Relaxed structures: Pnma PbBi2S4(001) on F-43m GaAs(110)

1 cell of PbBi2S4(001) on 2 of GaAs(110), with [010] along [1-10]; the film is strained by −2.1% and −3.9% in the plane and +2.8% along its normal. The learned potential PET-MAD placed the film on the substrate, for up to three pairs of terminations. DFT then relaxed up to 6 Å on each side of the interface, with the rest of the substrate held and the rest of the film rigid, and the same atoms of each slab alone.

The interface (24 As, 16 Bi, 24 Ga, 8 Pb and 32 S atoms), relaxed in r2SCAN+rVV10:
104
Lattice="3.9949 0 0 0 11.2994 0 0 0 67.2" pbc="T T F"
As 3.987 1.229 7.12
As 3.987 6.878 7.12
Ga 1.99 2.421 7.789
Ga 1.99 8.071 7.789
Ga 3.994 0.015 9.273
Ga 3.994 5.665 9.273
As 1.995 4.246 9.373
As 1.995 9.896 9.373
As 3.994 1.387 11.339
As 3.994 7.037 11.339
Ga 1.997 2.811 11.37
Ga 1.997 8.46 11.37
Ga 0 0 13.352
As 1.998 4.237 13.352
Ga 0 5.65 13.352
As 1.998 9.887 13.352
As 0 1.412 15.35
Ga 1.998 2.825 15.35
As 0 7.062 15.35
Ga 1.998 8.475 15.35
Ga 0 0 17.347
As 1.998 4.237 17.347
Ga 0 5.65 17.347
As 1.998 9.887 17.347
As 0 1.412 19.345
Ga 1.998 2.825 19.345
As 0 7.062 19.345
Ga 1.998 8.475 19.345
Ga 0 0 21.342
As 1.998 4.237 21.342
Ga 0 5.65 21.342
As 1.998 9.887 21.342
As 0 1.412 23.34
Ga 1.998 2.825 23.34
As 0 7.062 23.34
Ga 1.998 8.475 23.34
As 1.999 4.242 25.33
Ga 0.002 5.669 25.34
As 1.999 9.877 25.343
Ga 0.002 11.268 25.326
Ga 2.001 2.656 27.193
As 0.002 7.181 27.272
As 0.004 1.296 27.38
Ga 1.999 8.604 27.448
As 2.005 4.273 29.007
Ga 0.007 5.661 29.119
Ga 0.005 11.288 29.503
As 2.002 9.8 29.566
S 2.007 3.297 31.016
S 0.009 6.466 31.227
Bi 0.011 1.501 31.943
Pb 0.026 9.136 32.084
Bi 2.007 5.475 32.931
S 2.009 11.21 32.966
S 2.008 7.986 34.048
S 0.009 4.544 34.611
S 0.01 1.395 35.616
Bi 2.008 10.978 35.854
Bi 0.012 7.094 36.047
Pb 2.007 3.505 36.682
S 0.01 9.338 37.386
S 2.008 6.195 37.61
S 2.006 0.544 38.627
S 0.01 3.688 38.851
Pb 2.008 9.152 39.548
Bi 0.007 1.447 40.218
Bi 2.006 5.152 40.413
S 0.009 7.003 40.524
S 0.01 10.163 41.674
S 2.005 2.571 42.024
S 2.006 5.726 43.18
Bi 0.007 7.575 43.289
Bi 2.005 11.281 43.483
Pb 0.007 3.579 44.156
S 2.005 9.041 44.853
S 0.007 0.887 45.075
S 0.009 6.537 46.091
S 2.004 3.395 46.315
Pb 0.006 9.225 47.017
Bi 2.009 5.636 47.686
Bi 0.009 1.928 47.874
S 2.005 0.079 47.992
S 2.005 8.216 49.146
S 0.01 4.512 49.492
S 0.007 1.352 50.644
Bi 2.007 10.804 50.759
Bi 0.011 7.098 50.953
Pb 2.007 3.505 51.616
S 0.01 9.338 52.319
S 2.008 6.195 52.544
S 2.006 0.544 53.56
S 0.01 3.688 53.785
Pb 2.008 9.152 54.481
Bi 0.007 1.438 55.087
Bi 2.006 5.221 55.434
S 0.009 7.02 55.412
S 0.011 10.169 56.6
S 2.004 2.596 56.93
S 2.006 5.759 58.165
Bi 0.008 7.87 58.181
Bi 2.008 0.002 58.613
Pb 0.009 3.553 58.725
S 2.006 8.959 59.773
S 0.011 1.027 60.075

The strained slab of Pnma PbBi2S4(001) alone (16 Bi, 8 Pb and 32 S atoms), relaxed in r2SCAN+rVV10:
56
Lattice="3.9949 0 0 0 11.2994 0 0 0 43.2" pbc="T T F"
S 0.012 6.686 7.109
S 2.009 3.295 7.413
Pb 0.012 9.206 8.457
Bi 2.01 5.644 8.552
S 2.01 0.123 9.015
Bi 0.012 2.214 9.012
S 2.009 8.244 10.255
S 0.012 4.537 10.589
S 0.011 1.376 11.782
Bi 2.009 10.867 11.784
Bi 0.012 7.081 12.093
Pb 2.008 3.508 12.7
S 0.011 9.341 13.403
S 2.01 6.197 13.628
S 2.007 0.546 14.644
S 0.011 3.69 14.868
Pb 2.009 9.154 15.565
Bi 0.009 1.449 16.235
Bi 2.007 5.154 16.43
S 0.01 7.005 16.541
S 0.011 10.166 17.691
S 2.006 2.573 18.041
S 2.008 5.729 19.197
Bi 0.009 7.578 19.306
Bi 2.006 11.283 19.501
Pb 0.009 3.581 20.173
S 2.006 9.043 20.87
S 0.008 0.889 21.092
S 0.01 6.539 22.109
S 2.006 3.398 22.332
Pb 0.007 9.227 23.035
Bi 2.01 5.639 23.703
Bi 0.01 1.93 23.892
S 2.006 0.081 24.01
S 2.006 8.218 25.163
S 0.011 4.514 25.509
S 0.009 1.355 26.661
Bi 2.008 10.806 26.776
Bi 0.013 7.1 26.97
Pb 2.008 3.508 27.634
S 0.011 9.341 28.337
S 2.01 6.197 28.561
S 2.007 0.546 29.578
S 0.011 3.69 29.802
Pb 2.009 9.154 30.498
Bi 0.008 1.44 31.104
S 0.01 7.022 31.429
Bi 2.007 5.224 31.451
S 0.012 10.171 32.617
S 2.005 2.598 32.947
S 2.008 5.761 34.182
Bi 0.009 7.872 34.198
Bi 2.009 0.004 34.63
Pb 0.01 3.556 34.742
S 2.007 8.962 35.79
S 0.012 1.029 36.092
